Relaxed structures: RuTa on amorphous Al2O3

The learned potential PET-MAD made the oxide and the electrode by melting and quenching. DFT then relaxed the atoms toward forces of 0.1 eV/Å.

A periodic stack of oxide and electrode (Al58O87Ru39Ta38), relaxed in r2SCAN:
222
Lattice="10.5 0 0 0 10.5 0 0 0 27.0412" pbc="T T T"
O 7.708 8.026 0.138
Al 9.915 2.905 0.467
O 1.948 5.437 0.527
Al 0.311 5.913 0.681
O 7.037 5.243 0.752
O 4.327 1.319 1.119
O 1.193 2.807 1.113
O 9.156 1.463 1.291
O 4.161 4.176 1.266
O 9.875 4.546 1.372
O 2.543 9.144 1.354
Al 5.01 10.005 1.387
O 6.646 2.753 1.47
O 6.782 10.345 1.558
Al 10.066 10.439 1.565
O 5.591 8.21 1.845
Al 7.383 8.634 1.84
O 0.321 7.254 1.904
Al 7.551 1.346 2.013
Al 4.945 2.739 1.99
Al 2.779 5.039 2.009
O 0.985 0.603 2.266
Al 1.874 7.927 2.424
O 9.084 9.216 2.412
Al 7.058 5.505 2.504
O 3.106 6.706 2.599
O 7.881 7.071 2.724
Al 1.337 2.412 2.872
Al 2.508 10.429 2.945
Al 4.751 7.202 3.028
O 4.292 10.152 3.018
Al 9.649 4.34 3.123
Al 9.53 7.547 3.216
O 5.506 5.639 3.325
O 2.079 4.156 3.386
O 7.929 4.239 3.365
O 10.261 2.803 3.678
O 5.36 2.992 3.671
O 2.515 1.496 3.834
O 7.67 1.51 3.758
O 1.653 9.048 3.801
O 10.019 5.819 3.914
Al 7.079 3.056 4.404
O 4.703 8.055 4.545
Al 5.074 9.795 4.592
Al 4.831 4.401 4.723
O 9.96 8.014 4.941
O 6.768 9.867 4.899
O 9.944 0.323 5.155
Al 8.059 0.455 5.252
O 3.66 5.694 5.299
Al 0.558 9.375 5.267
Al 10.202 2.115 5.372
Al 2.209 4.422 5.382
O 3.895 0.146 5.572
Al 2.946 1.737 5.559
O 3.656 3.34 5.574
O 6.397 4.217 5.57
Al 10.084 6.341 5.588
O 1.236 2.828 5.808
O 8.446 2.277 5.983
Al 4.435 7.105 5.996
O 1.135 5.715 6.212
O 8.666 5.771 6.498
O 1.568 9.376 6.655
O 5.979 6.711 6.755
Al 6.91 5.178 6.953
Al 3.176 9.983 7.118
O 4.147 8.418 7.16
Ru 3.548 1.903 8.047
Ta 7.846 1.953 8.068
Ru 7.713 9.831 8.059
Ta 1.389 5.88 8.324
Ta 5.844 8.246 8.324
Ta 9.202 5.871 8.441
Ru 5.685 3.198 8.55
Ru 9.986 0.569 8.933
Ru 0.289 3.638 9
Ru 3.209 4.386 8.976
Ru 5.637 5.785 9.185
Ru 1.597 9 9.235
Ta 5.186 0.548 9.328
Ta 1.876 1.396 9.639
Ru 7.847 4.23 9.589
Ru 9.533 8.059 9.578
Ta 3.406 6.87 10.057
Ta 7.901 10.201 10.434
Ta 7.504 6.811 10.614
Ta 9.592 2.345 10.745
Ru 6.592 2.162 10.78
Ru 5.304 8.36 10.848
Ta 1.847 4.096 11.079
Ta 9.985 5.357 11.248
Ru 1.11 7.302 11.238
Ta 4.997 4.584 11.33
Ta 3.042 9.676 11.312
Ta 0.221 9.949 11.251
Ru 3.842 2.051 11.365
Ta 5.786 0.146 12.233
Ta 7.679 4.081 12.319
Ru 1.376 1.401 12.46
Ru 3.413 6.459 12.588
Ta 9.323 7.954 12.644
Ru 6.314 6.604 12.74
Ru 8.458 1.373 12.798
Ru 5.718 2.633 13.308
Ta 3.001 3.535 13.527
Ru 0.923 5.676 13.513
Ta 10.301 3.238 13.591
Ta 1.691 8.277 13.59
Ta 4.66 8.525 13.644
Ru 8.721 5.682 13.876
Ru 7.501 9.217 13.892
Ta 3.521 0.663 14.004
Ru 4.91 4.991 14.341
Ta 10.265 10.418 14.253
Ta 6.839 0.971 14.854
Ta 6.758 7.126 15.222
Ta 7.41 3.925 15.267
Ru 1.547 1.998 15.425
Ta 10.08 7.546 15.439
Ru 2.31 9.565 15.635
Ru 9.107 1.752 15.848
Ru 10.075 4.472 15.788
Ta 2.31 5.263 15.806
Ru 4.003 7.369 15.859
Ta 4.539 2.727 15.967
Ta 5.077 9.744 16.388
Ta 8.086 9.458 16.757
Ru 0.021 10.234 16.837
Ru 5.643 5.148 16.867
Ru 6.473 1.335 17.288
Ta 8.514 6.188 17.308
Ta 1.387 8.011 17.542
Ta 2.729 0.836 17.566
Ta 0.322 2.694 17.639
Ru 6.211 7.805 17.646
Ru 2.881 3.428 17.769
Ru 8.093 3.49 17.81
Ru 0.786 5.539 17.827
Ta 3.846 6.362 18.182
Ru 3.524 8.879 18.373
Ru 9.066 1.134 18.478
Ru 9.44 8.148 18.512
Ta 5.812 3.655 18.774
Ru 1.1 10.447 19.122
Al 2.031 4.968 19.909
O 2.764 3.382 20.105
Al 9.213 3.466 20.128
O 3.607 6 20.133
O 5.724 4.34 20.529
O 3.417 8.607 20.486
Al 1.913 1.919 20.608
O 9.026 7.554 20.641
O 8.487 1.789 20.675
O 6.569 9.678 20.797
O 0.287 2.717 20.953
O 1.226 6.231 20.972
Al 7.474 8.151 21.144
O 5.838 7.355 21.243
Al 4.956 8.98 21.188
O 0.816 0.178 21.293
Al 7.215 0.744 21.382
Al 5.108 5.706 21.421
Al 2.656 7.213 21.401
O 9.453 4.741 21.483
Al 10.065 6.421 21.522
Al 9.898 1.177 21.76
O 2.855 1.304 22.068
O 5.869 1.462 22.114
O 8.611 10.492 22.33
Al 2.151 10.149 22.444
O 3.676 6.132 22.508
Al 0.044 3.785 22.639
O 1.855 8.349 22.553
O 4.218 9.632 22.677
Al 4.358 1.709 22.884
O 1.673 4.134 22.921
O 7.62 8.099 22.943
O 6.181 5.419 23.021
O 9.997 2.196 23.219
O 10.28 6.851 23.319
O 4.442 3.439 23.368
Al 3.149 4.702 23.441
Al 6.537 6.974 23.734
Al 8.312 9.569 23.783
Al 0.737 8.34 23.916
Al 6.066 3.916 23.958
O 0.986 10.15 24.006
O 7.396 2.744 24.088
O 9.693 4.436 24.233
Al 5.001 9.687 24.267
O 6.722 10.087 24.43
O 4.386 0.871 24.517
O 5.149 7.871 24.464
Al 9.201 2.784 24.724
Al 9.367 6.065 24.679
O 9.53 8.694 24.76
O 8.889 0.75 25.04
Al 7.164 1.206 24.962
O 3.288 5.401 25.057
O 7.594 6.422 25.094
Al 3.808 7.06 25.362
Al 0.178 0.387 25.468
O 2.408 8.178 25.485
O 5.763 4.245 25.722
O 0.241 2.259 25.896
O 3.419 2.862 26.159
O 1.931 0.505 26.319
Al 4.5 1.337 26.283
O 6.226 1.765 26.283
O 10.037 6.647 26.297
O 8.563 3.291 26.404
Al 4.107 4.597 26.466
Al 9.307 8.304 26.467
O 4.457 9.889 26.608
Al 1.883 2.233 26.652
O 4.856 6.48 26.683
Al 6.66 6.566 26.686
Al 2.694 9.475 26.677
Al 6.902 3.51 26.912
O 10.231 9.738 26.968

A periodic stack of oxide and electrode (Al58O87Ru39Ta38), relaxed in r2SCAN:
222
Lattice="10.5 0 0 0 10.5 0 0 0 27.0729" pbc="T T T"
Al 8.96 8.716 0.044
O 7.097 8.582 0.093
Al 3.059 6.037 0.444
O 6.483 3.484 0.536
O 9.235 4.487 0.472
Al 0.623 0.6 0.646
O 3.771 4.269 0.744
O 6.463 5.965 0.741
O 4.314 1.417 0.78
Al 6.09 1.81 0.877
Al 3.083 2.682 0.941
Al 3.832 10.18 0.984
O 1.99 9.97 1.052
O 1.335 6.105 1.232
Al 1.361 8.04 1.328
Al 7.62 4.732 1.39
Al 5.925 7.622 1.367
O 10.019 8.222 1.448
Al 10.354 5.267 1.635
O 4.21 6.918 1.687
O 5.263 9.483 1.81
O 10.406 1.273 2.088
O 8.888 6.037 2.352
O 6.506 1.408 2.547
O 2.585 2.571 2.623
O 6.896 7.713 2.846
O 8.427 9.768 2.83
O 0.439 4.174 2.854
Al 8.746 7.936 2.86
Al 6.627 10.133 2.935
Al 0.846 2.474 3.04
O 7.56 4.047 3.026
O 2.07 8.088 3.031
Al 3.468 6.904 3.316
Al 9.616 0.46 3.694
O 2.88 5.294 3.651
Al 3.329 3.599 3.943
Al 6.941 2.631 3.965
Al 8.372 5.377 4.076
O 0.555 1.453 4.394
O 8.317 1.461 4.444
O 4.9 2.947 4.427
Al 1.062 5.062 4.484
O 8.951 7.25 4.469
O 6.162 9.604 4.514
Al 6.362 7.697 4.621
Al 1.327 8.528 4.619
O 4.522 7.469 4.65
O 10.378 9.562 4.747
O 9.825 4.86 4.997
O 6.814 5.923 4.952
O 1.889 3.551 5.068
O 1.243 6.803 5.151
O 7.506 3.503 5.576
O 2.536 9.23 5.759
Al 1.163 2.079 5.941
O 6.228 1.277 6.148
Al 4.747 2.38 6.179
Al 8.686 7.34 6.216
Al 3.903 8.158 6.182
O 7.2 8.226 6.194
Al 6.558 9.951 6.244
O 3.077 1.614 6.322
Al 8.245 1.947 6.266
O 9.987 2.619 6.514
Al 6.764 4.895 6.45
Al 10.1 9.878 6.597
O 8.453 0.09 6.774
Al 9.677 4.348 6.777
O 0.928 0.495 6.898
O 5.237 4.008 6.907
O 8.445 5.765 7.032
Al 1.235 6.741 6.978
O 10.18 8.077 6.957
O 4.968 9.296 6.999
O 3.012 6.999 7.147
Al 2.699 0.023 7.165
O 0.699 5.107 7.241
Ru 5.921 1.447 8.297
Ta 5.623 4.059 8.932
Ta 8.268 0.08 9.079
Ru 0.538 0.412 9.094
Ru 8.19 3.128 9.149
Ta 5.259 9.74 9.146
Ta 3.146 7.041 9.191
Ta 10.476 8.18 9.246
Ta 8.337 5.583 9.259
Ru 5.916 6.566 9.279
Ta 3.532 1.819 9.413
Ru 0.714 5.759 9.354
Ru 3.139 4.406 9.524
Ru 0.675 3.232 9.712
Ru 7.825 8.35 10.029
Ta 2.374 9.701 10.103
Ru 6.636 1.428 10.74
Ru 9.447 1.611 10.776
Ru 1.848 7.359 11.321
Ta 4.744 5.808 11.377
Ru 9.738 7.018 11.371
Ru 4.315 0.445 11.472
Ru 1.715 1.627 11.476
Ru 4.577 3.137 11.477
Ru 4.581 8.33 11.454
Ta 9.91 4.279 11.565
Ta 10.082 9.713 11.642
Ta 7.128 3.761 11.659
Ru 7.29 6.19 11.728
Ta 6.978 9.771 11.94
Ta 2.253 4.477 11.973
Ru 2.509 9.623 12.79
Ta 8.432 1.777 13.146
Ru 5.862 1.553 13.393
Ta 3.225 2.019 13.521
Ta 3.187 6.928 13.608
Ru 8.528 7.573 13.647
Ru 0.55 3.319 13.748
Ta 5.971 7.525 13.665
Ta 0.645 0.778 13.759
Ru 0.733 5.964 13.812
Ta 5.088 4.531 13.87
Ta 0.696 8.435 14.008
Ta 8.688 4.829 14.098
Ru 4.867 9.745 14.15
Ta 8.854 9.845 14.591
Ru 6.977 3.23 15.142
Ta 2.658 4.459 15.275
Ru 2.55 10.101 15.376
Ru 7.087 6.021 15.62
Ta 6.784 0.682 15.716
Ta 9.559 2.281 15.755
Ru 1.705 2.117 15.936
Ru 4.489 6.899 15.908
Ru 6.881 8.648 16.04
Ta 4.251 1.609 16.119
Ru 0.148 4.643 16.135
Ta 9.497 7.158 16.113
Ta 1.897 7.106 16.353
Ru 0.023 10.271 16.482
Ta 5.27 4.666 16.876
Ta 8.346 4.523 17.319
Ta 3.992 9.065 17.273
Ru 6.292 2.435 17.749
Ru 2.326 0.56 17.923
Ru 8.736 1.619 17.903
Ru 3.32 3.344 17.928
Ta 8.722 9.333 17.913
Ta 6.836 7.09 18.152
Ru 1.39 8.524 18.17
Ru 6.148 10.166 18.312
Ru 1.495 5.555 18.403
Ta 0.646 2.826 18.458
Ru 9.409 6.851 18.485
Ta 3.668 6.281 18.828
Ta 4.349 1.285 19.087
Al 0.246 0.223 19.513
Al 5.361 3.892 19.547
Ta 7.393 0.928 19.924
O 0.471 4.232 19.988
O 6.664 7.28 20.208
O 8.976 10.084 20.178
O 0.539 1.811 20.274
O 3.946 7.83 20.297
Al 5.519 8.693 20.255
O 4.411 5.071 20.517
Al 2.347 8.614 20.642
O 0.748 9.421 20.65
O 5.642 2.345 20.713
Al 0.525 5.994 20.823
O 9.552 7.046 21.079
Al 0.604 3.138 21.529
Al 9.721 8.879 21.458
Al 7.774 6.971 21.563
O 1.785 7.144 21.612
Al 3.607 4.439 21.889
O 5.643 9.283 21.932
O 2.419 3.109 22.019
O 7.308 0.886 22.075
O 0.402 4.882 22.309
O 8.141 8.557 22.347
O 2.782 9.754 22.26
Al 5.893 2.171 22.491
O 7.185 5.748 22.579
O 10.039 2.311 22.675
O 4.727 3.53 22.962
Al 7.114 9.781 23.041
O 0.002 9.343 23.08
Al 4.424 9.641 23.129
O 4.598 1.024 23.182
Al 8.551 1.745 23.23
Al 2.466 7.026 23.212
O 3.355 5.542 23.262
Al 3.331 2.261 23.367
O 7.265 2.958 23.393
Al 1.483 10.285 23.371
Al 7.292 4.674 23.885
Al 0.093 5.252 23.957
O 1.857 1.387 24.051
O 3.583 8.171 24.051
O 0.944 6.816 24.186
O 8.266 0.276 24.259
O 5.935 9.524 24.377
Al 4.266 4.704 24.551
O 8.92 4.985 24.612
Al 0.12 8.363 24.573
O 3.279 3.225 24.962
O 1.514 9.441 25.029
O 5.986 4.644 25.123
Al 1.658 2.638 25.332
O 0.673 4.104 25.261
Al 2.978 8.641 25.642
O 9.158 2.326 25.66
O 9.418 7.958 25.678
Al 8.449 0.827 25.914
Al 9.5 3.946 25.916
O 4.046 5.806 26.019
Al 6.054 9.656 26.107
O 4.29 9.546 26.445
O 6.808 0.724 26.681
Al 5.423 4.825 26.875
O 2.386 7.68 26.948
O 9.629 10.413 26.906
O 1.631 2.026 27.029

A periodic stack of oxide and electrode (Al58O87Ru39Ta38), relaxed in r2SCAN:
222
Lattice="10.5 0 0 0 10.5 0 0 0 27.2897" pbc="T T T"
O 4.098 5.212 0.071
O 10.319 7.213 0.191
O 6.041 10.197 0.183
O 6.979 4.061 0.35
Al 5.28 3.97 0.528
Al 5.954 8.501 0.464
O 0.436 1.532 0.701
Al 0.714 3.287 0.855
Al 2.523 5.212 0.894
O 7.658 8.016 0.894
Al 5.827 1.164 1.004
O 4.454 8.155 1.293
O 0.505 9.46 1.291
Al 8.028 3.444 1.563
O 2.329 3.553 1.644
O 9.786 3.857 1.748
O 7.424 1.73 1.768
Al 0.404 7.679 1.924
O 1.817 6.414 1.965
Al 0.701 0.501 2.194
O 4.666 1.281 2.344
O 4.947 3.925 2.338
Al 3.511 2.705 2.709
O 6.19 6.654 2.68
O 9.365 6.805 2.665
Al 7.736 7.674 2.733
O 2.27 0.871 2.859
Al 4.643 7.538 2.899
Al 8.078 0.647 3.046
O 7.777 4.424 3.025
O 7.398 9.487 3.076
O 9.825 0.805 3.225
Al 3.782 0.073 3.297
Al 6.083 4.963 3.276
Al 9.512 5.064 3.262
O 1.032 7.974 3.676
Al 1.998 6.381 3.766
O 3.809 6.318 3.899
O 4.332 8.975 3.877
O 0.719 5.033 4.016
O 3.053 3.126 4.418
O 7.535 7.574 4.645
O 7.648 0.966 4.748
O 4.246 0.616 4.885
Al 7.527 9.357 4.941
O 6.114 5.088 5.013
O 9.264 9.518 4.965
Al 0.318 8.762 5.084
O 10.288 2.525 5.192
O 9.125 5.265 5.242
Al 9.808 0.742 5.296
Al 1.427 3.232 5.316
Al 7.535 6.095 5.523
O 2.062 6.356 5.591
O 1.019 10.311 5.558
Al 3.879 2.064 5.725
Al 0.352 5.906 5.75
Al 4.526 9.491 5.717
Al 3.793 6.29 5.861
O 6.283 9.629 6.212
O 10.339 7.526 6.277
Al 7.157 1.607 6.389
O 2.245 2.013 6.442
O 5.454 2.476 6.353
O 7.682 3.349 6.368
Al 9.439 3.626 6.388
O 4.238 7.86 6.469
O 0.659 4.38 6.616
Al 6.021 4.244 6.726
O 4.311 4.956 6.93
O 3.475 10.149 7.04
Al 1.737 0.173 7.182
O 7.035 5.862 7.163
Ru 9.047 0.465 7.997
Ta 9.606 8.394 8
Ta 7.077 9.657 8.242
Ru 2.141 2.603 8.439
Ta 3.634 8.605 8.442
Ru 8.235 3.277 8.571
Ta 0.566 4.649 8.863
Ta 8.07 5.866 8.857
Ta 3.86 4.507 8.977
Ru 5.531 2.579 9.119
Ru 2.366 6.582 9.603
Ta 1.077 9.228 9.608
Ta 0.199 1.731 9.812
Ru 5.193 7.296 9.846
Ta 3.126 0.771 9.906
Ru 10.183 6.886 9.982
Ta 7.643 1.537 10.282
Ta 6.604 4.553 10.615
Ru 7.688 7.826 10.579
Ru 9.186 9.914 10.609
Ta 5.691 9.843 10.7
Ru 9.574 3.911 10.831
Ru 2.012 3.821 10.862
Ta 4.747 2.754 11.499
Ru 4.072 5.464 11.474
Ta 3.252 8.343 11.452
Ta 1.237 6.054 11.94
Ru 1.164 10.212 11.964
Ru 3.84 0.412 12.232
Ta 8.635 5.886 12.244
Ta 5.87 7.103 12.384
Ta 9.441 1.052 12.536
Ta 1.839 2.073 12.649
Ru 7.772 3.206 12.722
Ru 9.99 8.123 12.679
Ru 6.372 1.032 12.845
Ta 7.596 9.154 13.075
Ru 0.003 3.874 13.258
Ru 2.823 4.317 13.573
Ta 6.045 4.738 13.725
Ru 3.283 6.877 13.684
Ru 4.969 9.153 13.688
Ta 1.642 8.584 14.204
Ta 4.237 2.285 14.321
Ru 7.984 6.793 14.49
Ru 0.424 0.916 14.577
Ru 2.932 0.256 14.746
Ta 0.151 6.039 14.719
Ru 8.371 0.914 14.818
Ru 6.546 2.706 15.138
Ru 5.284 6.742 15.27
Ta 9.114 3.617 15.388
Ta 9.511 9.025 15.367
Ta 6.098 0.048 15.48
Ta 1.687 3.048 15.72
Ru 4.354 4.222 16.122
Ta 2.629 6.081 16.204
Ta 3.881 8.816 16.354
Ru 0.8 7.816 16.716
Ta 6.979 7.973 16.664
Ta 6.742 4.888 16.752
Ta 1.328 10.425 16.838
Ru 9.144 6.356 16.894
Ru 9.918 1.836 16.959
Ta 4.015 1.592 17.271
Ru 0.655 4.673 17.286
Ta 7.28 1.925 17.44
Ru 8.453 10.039 17.439
Ru 5.577 9.944 17.933
Ru 8.737 4.047 18.115
Ru 1.77 2.106 18.245
Ta 4.725 6.701 18.254
Ta 3.034 4.259 18.446
Ru 3.024 10.038 18.538
Ru 5.467 3.508 18.609
Ru 7.278 6.429 18.776
Ta 7.436 8.769 19.395
O 4.006 7.486 20.174
Al 7.567 4.03 20.332
O 2.3 4.857 20.336
O 9.071 3.172 20.49
O 5.923 9.855 20.549
Al 2.541 6.577 20.598
O 6.174 2.782 20.676
O 1.111 7.561 20.771
Al 8.685 6.677 21.044
Al 6.488 1.006 21.079
O 1.119 2.235 21.061
Al 4.451 8.981 21.079
O 2.864 10.003 21.08
Al 9.849 1.875 21.34
O 8.329 8.456 21.308
Al 1.223 9.209 21.275
O 10.484 10.456 21.275
O 8.174 0.87 21.583
O 3.491 2.571 21.593
Al 2.064 3.65 21.567
O 7.661 5.315 21.626
Al 2.442 1.145 21.687
Al 8.981 9.883 22.034
Al 5.081 3.105 22.17
O 5.036 4.931 22.306
O 2.672 6.444 22.439
O 5.504 1.082 22.543
O 9.808 6.542 22.538
O 4.622 8.425 22.783
Al 1.032 7.02 22.909
O 1.13 8.77 23.028
O 6.831 3.186 23.113
Al 6.76 4.989 23.082
Al 4.373 6.428 23.124
O 9.933 2.41 23.189
O 1.796 0.817 23.327
O 1.836 3.764 23.351
O 6.186 6.494 23.815
O 9.312 9.9 23.763
Al 8.396 2.884 23.885
O 4.644 3.067 24.074
Al 5.83 1.751 24.156
Al 1.075 2.232 24.203
Al 9.364 6.107 24.215
Al 0.629 10.079 24.159
O 8.403 4.657 24.272
Al 4.922 9.461 24.271
Al 3.221 3.951 24.505
O 3.76 5.662 24.727
O 0.569 6.334 24.659
O 6.711 9.236 24.665
O 7.549 1.502 24.805
O 4.697 0.59 24.968
Al 6.824 7.494 25.049
Al 8.153 10.334 25.047
O 0.25 1.068 25.305
O 3.934 8.452 25.34
O 8.528 7.242 25.385
O 2.476 2.655 25.522
O 0.999 9.201 25.701
Al 3.617 1.4 26.176
Al 4.119 6.677 26.177
Al 0.908 6.396 26.377
Al 2.605 8.953 26.386
O 5.824 7.224 26.45
O 9.054 9.85 26.517
Al 0.337 0.069 26.82
O 2.458 7.142 26.786
O 2.718 0.11 26.94
Al 8.926 8.124 26.971
O 1.141 4.755 27.083
O 4.851 2.311 27.213

A periodic stack of oxide and electrode (Al58O87Ru39Ta38), relaxed in r2SCAN:
222
Lattice="10.5 0 0 0 10.5 0 0 0 27.941" pbc="T T T"
Al 3.597 1.573 0.212
O 4.46 3.106 0.297
Al 1.956 5.921 0.344
O 7.824 9.907 0.295
Al 9.146 5.522 0.422
O 5.613 7.813 0.359
O 5.112 0.322 0.562
Al 4.469 9.172 0.608
O 8.642 3.77 0.711
O 0.323 5.375 0.776
Al 9.759 9.857 0.835
O 1.104 9.926 0.919
O 9.706 1.1 0.984
Al 6.032 3.533 0.986
O 8.035 6.613 1.019
O 2.117 7.528 1.082
Al 6.742 0.438 1.206
Al 1.133 1.192 1.487
Al 6.455 6.726 1.571
O 6.898 2.14 1.74
O 5.593 5.118 1.77
Al 9.11 2.48 1.874
O 2.438 4.94 1.877
O 2.93 1.486 1.967
O 0.4 2.805 2.318
O 9.401 8.954 2.317
O 3.986 9.268 2.319
Al 0.766 4.553 2.356
Al 2.804 7.972 2.617
Al 3.957 5.122 2.698
O 6.834 10.283 2.972
O 6.744 7.572 3.145
O 4.083 6.827 3.159
O 0.664 0.428 3.302
Al 7.973 8.86 3.357
Al 3.433 2.141 3.507
O 10.067 5.001 3.492
O 8.785 2.022 3.564
Al 0.121 9.319 3.576
Al 5.034 10.018 3.594
O 4.128 3.777 3.793
O 1.535 8.232 3.837
O 4.919 1.215 3.912
Al 6.967 1.741 3.973
Al 0.166 1.874 4.175
Al 5.405 7.296 4.344
O 1.94 2.508 4.451
O 6.529 3.326 4.587
O 2.178 5.511 4.573
O 9.188 9.121 4.716
O 5.045 8.886 4.855
Al 9.871 5.192 5.189
Al 1.615 7.005 5.182
O 5.544 5.841 5.26
Al 2.134 3.995 5.422
Al 5.095 4.1 5.378
O 10.385 6.858 5.584
O 7.353 1.35 5.762
O 10.253 1.562 5.886
O 8.302 4.886 5.86
Al 7.556 3.251 6.14
O 0.484 4.105 6.095
O 7.571 7.427 6.081
Al 9.176 8.067 6.182
O 3.58 3.848 6.437
Al 6.893 5.839 6.575
O 2.473 7.593 6.592
Al 8.815 0.917 6.748
O 6.183 4.104 6.93
Al 0.107 2.8 7.305
O 1.627 10.184 7.393
O 8.738 2.758 7.467
Ru 6.312 8.293 7.568
O 10.043 8.399 7.673
Al 1.38 8.489 7.727
Ta 6.145 0.383 7.911
Ta 4.064 7.461 8.013
Ta 3.496 3.656 8.527
Ru 8.591 9.887 8.591
Ru 5.877 2.867 8.734
Ta 1.966 0.209 9.181
Ru 1.325 2.709 9.43
Ru 4.525 9.574 9.351
Ta 8.473 3.276 9.714
Ta 6.196 5.374 9.706
Ru 3.619 5.824 9.829
Ta 10.062 7.949 9.782
Ta 0.984 5.211 9.913
Ta 6.878 8.262 9.889
Ru 2.142 7.995 10.024
Ru 8.803 5.725 10.069
Ru 3.95 1.576 10.216
Ru 6.884 0.782 10.256
Ta 9.833 0.911 10.288
Ru 4.75 7.783 11.326
Ta 5.693 2.914 11.469
Ru 2.76 4.109 11.535
Ru 8.629 9.4 11.465
Ru 10.289 3.772 11.586
Ru 3.083 9.875 11.609
Ta 1.838 1.796 11.934
Ru 5.179 5.393 12.032
Ru 7.702 4.348 12.178
Ta 0.628 9.559 12.195
Ta 5.803 9.969 12.168
Ta 9.82 6.479 12.44
Ta 2.541 6.906 12.514
Ru 7.324 7.033 12.461
Ta 8.159 1.509 12.605
Ru 4.205 1.49 13.146
Ru 10.393 1.805 13.579
Ru 1.276 4.342 13.897
Ta 3.883 4.344 13.98
Ta 5.402 7.594 14.041
Ta 8.462 8.931 13.967
Ta 3.108 9.515 14.095
Ta 9.179 4.022 14.286
Ru 0.459 7.607 14.339
Ru 6.42 5.049 14.364
Ta 6.413 2.527 14.501
Ta 2.094 1.807 14.908
Ru 0.587 10.093 14.858
Ru 2.889 6.795 15.031
Ta 6.227 10.309 15.001
Ta 8.184 6.495 15.544
Ta 8.873 1.098 15.673
Ru 4.24 1.114 16.013
Ru 0.441 5.742 16.019
Ru 0.299 3.142 16.226
Ru 2.705 4.371 16.257
Ta 5.064 6.031 16.47
Ru 4.527 8.692 16.489
Ru 7.731 4.205 16.824
Ta 9.915 8.641 16.786
Ta 5.329 3.309 16.888
Ta 2.307 9.728 16.878
Ta 7.057 8.589 17.071
Ru 6.886 1.234 17.278
Ru 0.3 0.647 17.437
Ta 2.085 6.864 17.696
Ta 2.412 2.223 17.873
Ru 9.521 6.429 17.993
Ru 9.213 2.748 18.216
Ta 4.758 0.114 18.257
Ru 1.187 4.528 18.447
Ta 7.041 5.915 18.537
Ru 4.612 6.994 18.72
Ru 0.919 8.753 18.808
Ta 8.786 0.486 18.887
Ta 3.789 4.613 18.898
Ru 2.552 0.395 19.441
O 8.567 5.89 19.937
Al 9.828 4.399 20.355
Al 9.708 7.192 20.548
O 3.976 3.933 20.743
O 0.179 8.654 20.94
O 8.93 0.553 21.035
Al 2.09 3.044 20.954
O 0.28 2.961 21.18
O 0.23 5.809 21.246
O 2.563 1.331 21.318
O 8.425 3.727 21.64
O 6.303 5.855 21.585
Al 9.338 2.169 21.712
O 8.367 8.02 21.695
Al 4.717 5.054 21.863
Al 1.784 5.795 22.183
Al 8.941 9.662 22.167
O 3.604 6.403 22.311
Al 1.099 8.717 22.395
O 2.753 9.289 22.38
Al 7.259 4.636 22.534
Al 6.999 7.234 22.471
O 2.157 4.102 22.555
Al 3.285 0.561 22.691
O 5.716 3.881 23.025
Al 3.894 8.037 23.129
O 5.719 8.272 23.087
O 1.28 7.159 23.219
O 10.4 9.672 23.289
O 7.684 10.184 23.357
O 9.374 1.996 23.496
O 3.571 2.11 23.539
O 7.707 6.01 23.669
O 4.353 10.262 23.898
Al 6.079 9.881 24.073
Al 5.151 2.593 24.187
Al 2.655 3.611 24.261
Al 8.185 1.128 24.579
O 6.411 1.42 24.582
Al 10.116 3.215 24.649
O 10.147 5 24.551
O 2.345 5.355 24.79
Al 0.843 6.377 24.841
O 3.459 8.014 24.858
O 1.274 2.608 25.047
O 9.971 7.579 24.989
Al 10.321 9.357 25.046
Al 8.702 6.322 25.153
O 4.228 3.591 25.327
O 8.863 10.262 25.598
O 8.776 2.613 25.744
Al 3.857 9.697 25.663
O 5.671 9.25 25.788
O 1.268 10.064 25.791
Al 3.263 6.488 25.859
O 5.084 6.166 25.996
O 7.634 7.593 26.081
Al 1.801 1.252 26.16
O 3.546 0.893 26.327
Al 5.933 7.598 26.471
O 8.778 5.303 26.63
O 1.559 7.031 26.555
Al 4.689 4.404 26.808
Al 8.357 9.034 26.794
Al 8.127 3.702 26.913
O 6.441 3.964 27.216
O 3.278 5.357 27.325
O 3.308 8.993 27.274
O 10.007 8.727 27.395
Al 1.482 8.674 27.577
O 1.762 1.829 27.804
